Relaxed structures from a DFT study of COS adsorbed on hydroxylated α-Al2O3(0001), with 15.3 bridging OH per nm²

They can include metastable forms and reference structures, such as a clean host or a free molecule. Learned potentials proposed many of the starting structures, and made any amorphous part.

The free adsorbate (COS), relaxed in r2SCAN+rVV10:
3
COS
O -1.255 0.303 0.021
C -0.129 0.031 0.002
S 1.384 -0.334 -0.023

A slab (Al49CH21O85S), relaxed in r2SCAN+rVV10 with the first 35 atoms held:
157
Lattice="12.5758 0 0 -6.2879 10.891 0 0 0 24" pbc="T T F"
Al 0.001 0 5
Al 8.085 1.556 5
Al 3.594 3.112 5
Al -0.897 4.668 5
Al 7.187 6.224 5
Al 2.696 7.78 5
Al -1.796 9.335 5
O 11.002 0.59 5.137
O 1.299 1.069 5.137
O 3.871 1.453 5.137
O 6.511 2.146 5.137
O 9.383 2.625 5.137
O -0.621 3.009 5.137
O 2.019 3.702 5.137
O 4.892 4.181 5.137
O 7.464 4.565 5.137
O -2.472 5.258 5.137
O 0.401 5.737 5.137
O 2.972 6.121 5.137
O 5.612 6.814 5.137
O -4.091 7.293 5.137
O -1.519 7.677 5.137
O 1.121 8.369 5.137
O 3.994 8.848 5.137
O 6.565 9.233 5.137
O -3.37 9.925 5.137
O -0.498 10.404 5.137
O 2.074 10.789 5.137
Al 5.391 1.038 6.002
Al 0.899 2.594 6.002
Al 8.984 4.149 6.002
Al 4.492 5.705 6.002
Al 0.001 7.261 6.002
Al -4.49 8.817 6.002
Al 3.594 10.373 6.002
Al 2.696 0.519 6.281
Al 10.78 2.075 6.281
Al 6.289 3.631 6.281
Al 1.797 5.187 6.281
Al -2.694 6.743 6.281
Al 5.39 8.299 6.281
Al 0.899 9.854 6.281
O 4.276 0.066 7.281
O 6.789 0.559 7.278
O 9.598 0.933 7.279
O -0.216 1.621 7.281
O 2.298 2.115 7.278
O 5.107 2.489 7.279
O 7.868 3.177 7.281
O 10.382 3.671 7.278
O 0.615 4.045 7.278
O 3.377 4.733 7.281
O 5.891 5.227 7.278
O 8.7 5.6 7.279
O -1.115 6.289 7.28
O 1.399 6.783 7.278
O 4.208 7.156 7.279
O 6.97 7.845 7.28
O -3.092 8.338 7.278
O -0.284 8.712 7.28
O 2.478 9.401 7.281
O 4.992 9.894 7.278
O -4.774 10.268 7.279
Al -0.897 4.667 8.149
Al 8.086 1.555 8.151
Al 3.595 3.11 8.151
Al 7.188 6.223 8.15
Al 2.696 7.778 8.151
Al -1.796 9.334 8.152
Al -6.286 10.889 8.151
Al 5.388 1.038 8.612
Al 0.896 2.594 8.611
Al 8.98 4.15 8.612
Al 4.489 5.706 8.611
Al -0.003 7.262 8.612
Al -4.494 8.818 8.612
Al 3.591 10.373 8.612
O 8.36 0.121 9.464
O 11.185 0.478 9.469
O 1.112 0.965 9.467
O 3.869 1.676 9.464
O 6.694 2.034 9.469
O 9.196 2.521 9.466
O -0.623 3.232 9.461
O 2.204 3.589 9.467
O 4.705 4.076 9.466
O 7.462 4.788 9.463
O -2.29 5.145 9.47
O 0.214 5.632 9.463
O 2.97 6.344 9.463
O 5.795 6.701 9.466
O 8.298 7.188 9.464
O -1.522 7.899 9.466
O 1.304 8.257 9.469
O 3.806 8.744 9.466
O 6.563 9.456 9.463
O -3.186 9.813 9.468
O -0.684 10.299 9.467
Al 2.696 0.517 10.386
Al 10.78 2.074 10.386
Al 6.289 3.629 10.387
Al 1.799 5.185 10.384
Al -2.696 6.74 10.392
Al 5.391 8.297 10.386
Al 0.9 9.853 10.387
Al 12.554 0.021 10.723
Al 8.063 1.577 10.723
Al 3.571 3.132 10.722
Al -0.918 4.686 10.717
Al 7.163 6.243 10.719
Al 2.672 7.799 10.723
Al -1.819 9.353 10.724
O 6.939 0.443 11.611
O 9.604 1.101 11.569
O -0.422 1.543 11.629
O 2.448 1.998 11.611
H 0.332 2.158 11.648
O 5.113 2.655 11.568
O 7.662 3.098 11.63
O -2.041 3.555 11.612
O 0.625 4.209 11.56
O 3.171 4.653 11.628
O 6.038 5.111 11.609
H 3.926 5.267 11.648
O 8.701 5.773 11.576
O -1.314 6.207 11.627
O 1.548 6.665 11.611
H -0.563 6.825 11.641
O 4.214 7.322 11.567
O 6.763 7.765 11.626
O -2.947 8.223 11.607
H 7.516 8.38 11.646
O -0.277 8.878 11.57
O 2.272 9.321 11.629
O 5.141 9.779 11.61
O -4.769 10.435 11.567
O -2.219 10.875 11.63
H 4.822 0.599 11.65
H 8.413 3.716 11.654
H 3.026 9.935 11.65
H 7.338 0.157 12.436
H 2.85 1.709 12.434
H -1.631 3.263 12.43
H 6.438 4.829 12.435
H 1.946 6.375 12.435
H 5.539 9.491 12.435
H 9.771 1.367 12.473
H 5.281 2.917 12.473
H 0.777 4.478 12.465
H 8.833 6.079 12.473
H 4.384 7.579 12.473
H -2.591 7.95 12.456
H -0.112 9.141 12.474
H -4.6 10.691 12.473
O -2.65 6.346 14.373
C -1.807 5.567 14.531
S -0.693 4.516 14.815

A slab (Al49CH21O85S), relaxed in r2SCAN+rVV10 with the first 35 atoms held:
157
Lattice="12.5758 0 0 -6.2879 10.891 0 0 0 24" pbc="T T F"
Al 0.001 0 5
Al 8.085 1.556 5
Al 3.594 3.112 5
Al -0.897 4.668 5
Al 7.187 6.224 5
Al 2.696 7.78 5
Al -1.796 9.335 5
O 11.002 0.59 5.137
O 1.299 1.069 5.137
O 3.871 1.453 5.137
O 6.511 2.146 5.137
O 9.383 2.625 5.137
O -0.621 3.009 5.137
O 2.019 3.702 5.137
O 4.892 4.181 5.137
O 7.464 4.565 5.137
O -2.472 5.258 5.137
O 0.401 5.737 5.137
O 2.972 6.121 5.137
O 5.612 6.814 5.137
O -4.091 7.293 5.137
O -1.519 7.677 5.137
O 1.121 8.369 5.137
O 3.994 8.848 5.137
O 6.565 9.233 5.137
O -3.37 9.925 5.137
O -0.498 10.404 5.137
O 2.074 10.789 5.137
Al 5.391 1.038 6.002
Al 0.899 2.594 6.002
Al 8.984 4.149 6.002
Al 4.492 5.705 6.002
Al 0.001 7.261 6.002
Al -4.49 8.817 6.002
Al 3.594 10.373 6.002
Al 2.696 0.519 6.281
Al 10.78 2.075 6.281
Al 6.289 3.631 6.281
Al 1.797 5.187 6.281
Al -2.694 6.743 6.281
Al 5.39 8.299 6.281
Al 0.899 9.854 6.281
O 4.276 0.066 7.281
O 6.789 0.559 7.278
O 9.598 0.933 7.279
O -0.216 1.621 7.28
O 2.297 2.115 7.278
O 5.106 2.489 7.279
O 7.868 3.177 7.281
O 10.382 3.671 7.278
O 0.615 4.045 7.279
O 3.377 4.733 7.281
O 5.891 5.227 7.278
O 8.699 5.601 7.279
O -1.114 6.289 7.28
O 1.399 6.783 7.279
O 4.208 7.156 7.279
O 6.97 7.845 7.28
O -3.092 8.338 7.278
O -0.283 8.712 7.279
O 2.479 9.401 7.281
O 4.992 9.894 7.278
O -4.774 10.268 7.279
Al 8.086 1.555 8.151
Al 3.595 3.11 8.152
Al -0.897 4.667 8.15
Al 7.188 6.222 8.151
Al 2.696 7.778 8.152
Al -1.795 9.334 8.151
Al -6.286 10.89 8.15
Al 5.387 1.038 8.612
Al 0.896 2.594 8.61
Al 8.98 4.151 8.611
Al 4.489 5.706 8.612
Al -0.002 7.262 8.612
Al -4.493 8.818 8.611
Al 3.591 10.373 8.612
O 8.361 0.121 9.465
O 11.185 0.477 9.469
O 1.112 0.965 9.465
O 3.868 1.677 9.464
O 6.694 2.034 9.468
O 9.196 2.52 9.465
O -0.623 3.232 9.462
O 2.203 3.589 9.469
O 4.705 4.076 9.467
O 7.462 4.788 9.464
O -2.288 5.147 9.467
O 0.214 5.632 9.466
O 2.971 6.344 9.464
O 5.796 6.701 9.468
O 8.299 7.188 9.466
O -1.52 7.9 9.464
O 1.305 8.257 9.469
O 3.807 8.744 9.467
O 6.563 9.456 9.462
O -3.186 9.813 9.467
O -0.684 10.3 9.466
Al 2.695 0.516 10.388
Al 10.779 2.074 10.385
Al 6.289 3.629 10.387
Al 1.798 5.185 10.387
Al -2.693 6.742 10.387
Al 5.391 8.297 10.387
Al 0.9 9.853 10.387
Al 12.556 0.018 10.72
Al 8.063 1.576 10.722
Al 3.571 3.131 10.724
Al -0.921 4.688 10.72
Al 7.164 6.244 10.722
Al 2.673 7.8 10.723
Al -1.818 9.356 10.722
O 6.939 0.444 11.611
H 4.823 0.601 11.648
O 9.605 1.102 11.573
O -0.417 1.546 11.623
O 2.446 2 11.612
H 0.334 2.164 11.618
O 5.113 2.655 11.568
O 7.663 3.098 11.628
O -2.047 3.555 11.604
H 8.416 3.713 11.648
O 0.621 4.21 11.564
O 3.17 4.652 11.63
O 6.04 5.111 11.61
O 8.705 5.767 11.569
O -1.321 6.207 11.631
O 1.549 6.666 11.611
O 4.215 7.324 11.569
O 6.764 7.766 11.628
O -2.943 8.222 11.609
H 7.516 8.382 11.649
O -0.277 8.879 11.568
O 2.273 9.321 11.63
O 5.146 9.78 11.614
O -4.767 10.435 11.565
O -2.218 10.878 11.627
H 3.924 5.266 11.652
H -0.567 6.822 11.651
H 3.026 9.936 11.653
H 7.337 0.158 12.436
H 2.837 1.698 12.436
H -1.653 3.279 12.436
H 6.437 4.825 12.436
H 1.946 6.378 12.436
H -2.548 7.941 12.438
H 5.554 9.49 12.434
H 9.762 1.385 12.473
H 5.28 2.911 12.474
H 0.777 4.467 12.473
H 8.87 6.034 12.472
H 4.381 7.587 12.474
H -0.111 9.14 12.473
H -4.613 10.692 12.474
O 1.06 0.973 14.344
C 0.388 1.899 14.516
S -0.498 3.149 14.808

A slab (Al49CH21O85S), relaxed in r2SCAN+rVV10 with the first 35 atoms held:
157
Lattice="12.5758 0 0 -6.2879 10.891 0 0 0 24" pbc="T T F"
Al 0.001 0 5
Al 8.085 1.556 5
Al 3.594 3.112 5
Al -0.897 4.668 5
Al 7.187 6.224 5
Al 2.696 7.78 5
Al -1.796 9.335 5
O 11.002 0.59 5.137
O 1.299 1.069 5.137
O 3.871 1.453 5.137
O 6.511 2.146 5.137
O 9.383 2.625 5.137
O -0.621 3.009 5.137
O 2.019 3.702 5.137
O 4.892 4.181 5.137
O 7.464 4.565 5.137
O -2.472 5.258 5.137
O 0.401 5.737 5.137
O 2.972 6.121 5.137
O 5.612 6.814 5.137
O -4.091 7.293 5.137
O -1.519 7.677 5.137
O 1.121 8.369 5.137
O 3.994 8.848 5.137
O 6.565 9.233 5.137
O -3.37 9.925 5.137
O -0.498 10.404 5.137
O 2.074 10.789 5.137
Al 5.391 1.038 6.002
Al 0.899 2.594 6.002
Al 8.984 4.149 6.002
Al 4.492 5.705 6.002
Al 0.001 7.261 6.002
Al -4.49 8.817 6.002
Al 3.594 10.373 6.002
Al 2.696 0.519 6.281
Al 10.78 2.075 6.281
Al 6.289 3.631 6.281
Al 1.797 5.187 6.281
Al -2.694 6.743 6.281
Al 5.391 8.299 6.281
Al 0.899 9.854 6.281
O 4.275 0.066 7.281
O 6.789 0.559 7.278
O 9.598 0.933 7.279
O -0.216 1.621 7.281
O 2.297 2.115 7.278
O 5.106 2.489 7.279
O 7.869 3.177 7.281
O 10.382 3.671 7.278
O 0.615 4.045 7.279
O 3.377 4.733 7.28
O 5.891 5.227 7.278
O 8.7 5.601 7.279
O -1.115 6.289 7.28
O 1.399 6.783 7.278
O 4.208 7.156 7.279
O 6.97 7.845 7.281
O -3.092 8.338 7.278
O -0.283 8.712 7.279
O 2.479 9.401 7.28
O 4.992 9.894 7.279
O -4.775 10.268 7.279
Al 8.086 1.555 8.151
Al 3.595 3.11 8.15
Al -0.897 4.667 8.151
Al 7.188 6.222 8.152
Al 2.696 7.778 8.15
Al -1.795 9.334 8.151
Al -6.286 10.89 8.152
Al 5.388 1.038 8.611
Al 0.896 2.594 8.612
Al 8.98 4.15 8.612
Al 4.489 5.706 8.611
Al -0.002 7.262 8.611
Al -4.494 8.817 8.612
Al 3.591 10.374 8.612
O 8.36 0.12 9.464
O 11.186 0.478 9.469
O 1.112 0.965 9.467
O 3.867 1.676 9.462
O 6.695 2.034 9.467
O 9.197 2.52 9.466
O -0.622 3.233 9.465
O 2.202 3.589 9.469
O 4.705 4.076 9.465
O 7.461 4.788 9.464
O -2.289 5.145 9.468
O 0.213 5.632 9.465
O 2.97 6.344 9.462
O 5.796 6.701 9.469
O 8.298 7.188 9.467
O -1.521 7.9 9.464
O 1.304 8.258 9.467
O 3.807 8.744 9.466
O 6.564 9.456 9.464
O -3.187 9.813 9.468
O -0.684 10.3 9.466
Al 2.696 0.518 10.387
Al 10.781 2.073 10.387
Al 6.288 3.628 10.389
Al 1.796 5.185 10.385
Al -2.694 6.741 10.387
Al 5.391 8.297 10.387
Al 0.9 9.853 10.387
Al 12.554 0.02 10.723
Al 8.062 1.577 10.722
Al 3.573 3.13 10.72
Al -0.92 4.688 10.722
Al 7.164 6.242 10.725
Al 2.672 7.799 10.72
Al -1.819 9.356 10.722
O 6.938 0.443 11.609
H 4.821 0.603 11.649
O 9.604 1.099 11.569
O -0.423 1.541 11.63
O 2.45 2.001 11.615
O 5.113 2.656 11.565
O 7.663 3.098 11.627
O -2.044 3.555 11.611
H 8.416 3.712 11.648
O 0.622 4.213 11.573
O 3.176 4.657 11.623
O 6.04 5.111 11.614
H 3.927 5.276 11.618
O 8.707 5.766 11.568
O -1.32 6.209 11.629
O 1.546 6.666 11.604
H -0.567 6.824 11.648
O 4.214 7.321 11.565
O 6.763 7.764 11.63
O -2.943 8.223 11.61
O -0.278 8.879 11.569
O 2.272 9.319 11.631
O 5.142 9.777 11.611
O -4.768 10.436 11.569
O -2.219 10.878 11.628
H 0.33 2.156 11.653
H 7.517 8.379 11.651
H 3.025 9.934 11.652
H 7.332 0.162 12.438
H 2.858 1.71 12.434
H -1.646 3.268 12.436
H 6.433 4.809 12.436
H 1.937 6.391 12.437
H -2.546 7.936 12.436
H 5.539 9.488 12.436
H 9.769 1.361 12.473
H 5.266 2.914 12.474
H 0.778 4.496 12.474
H 8.875 6.021 12.474
H 4.369 7.579 12.473
H -0.114 9.148 12.473
H -4.602 10.698 12.474
O 4.648 4.078 14.334
C 3.971 4.999 14.513
S 3.08 6.242 14.817
